Relaxed surfaces of Cu2CdGeSe2S2 (C2)

Miller indices refer to the conventional cell with roughly a = 12.2 Å, b = 5.7 Å, c = 5.7 Å, beta = 116.8°. A slab's termination, or an adsorbate's site, needn't be the most stable one. Unless it was free, the lattice is the bulk crystal's, which may come from another functional.

A (100) slab (3 Cd, 6 Cu, 3 Ge, 6 S and 6 Se atoms), relaxed in r2SCAN:
24
Lattice="5.6263 0 0 0 5.6399 0 0 0 30.5435" pbc="T T F"
Cu 0.081 0.077 8.274
Se 4.297 1.814 8.319
S 1.427 4.094 8.482
Cd 2.817 0.172 9.834
Ge 0.073 2.973 9.895
S 1.294 1.67 11.297
Se 4.349 4.267 11.383
Cu 5.602 0.338 12.584
Cu 2.781 2.823 12.569
Se 1.539 4.543 13.785
S 4.108 1.485 13.857
Ge 2.878 0.207 15.272
Cd 5.582 3.027 15.272
S 4.108 4.568 16.686
Se 1.539 1.511 16.759
Cu 5.602 0.075 17.959
Cu 2.781 3.23 17.974
Se 4.349 1.786 19.16
S 1.294 4.384 19.247
Ge 0.073 3.081 20.649
Cd 2.817 0.242 20.71
S 1.427 1.96 22.062
Se 4.297 4.24 22.225
Cu 0.081 0.337 22.269

A (100) slab (3 Cd, 6 Cu, 3 Ge, 6 S and 6 Se atoms), relaxed in r2SCAN with the first 11 atoms held:
24
Lattice="5.6263 0 0 0 5.6399 0 0 0 29.3344" pbc="T T F"
Se 4.369 4.263 11.374
Cu 5.621 0.338 12.583
Cu 2.808 2.827 12.575
Se 1.555 4.541 13.784
S 4.127 1.482 13.858
Ge 2.894 0.207 15.272
Cd 5.599 3.027 15.272
S 4.127 4.571 16.686
Se 1.555 1.512 16.759
Cu 5.621 0.076 17.96
Cu 2.808 3.227 17.968
Se 3.554 0.779 7.064
Cu 2.545 2.601 7.867
Cu 5.371 5.434 7.925
S 1.214 4.063 8.702
Cd 2.962 0.2 9.654
Ge 5.484 2.62 9.915
S 1.415 1.585 11.305
Se 4.355 1.776 19.125
S 1.312 4.371 19.204
Ge 0.096 3.06 20.674
Cd 2.815 0.235 20.765
S 1.329 1.839 21.98
Se 4.433 4.344 22.119
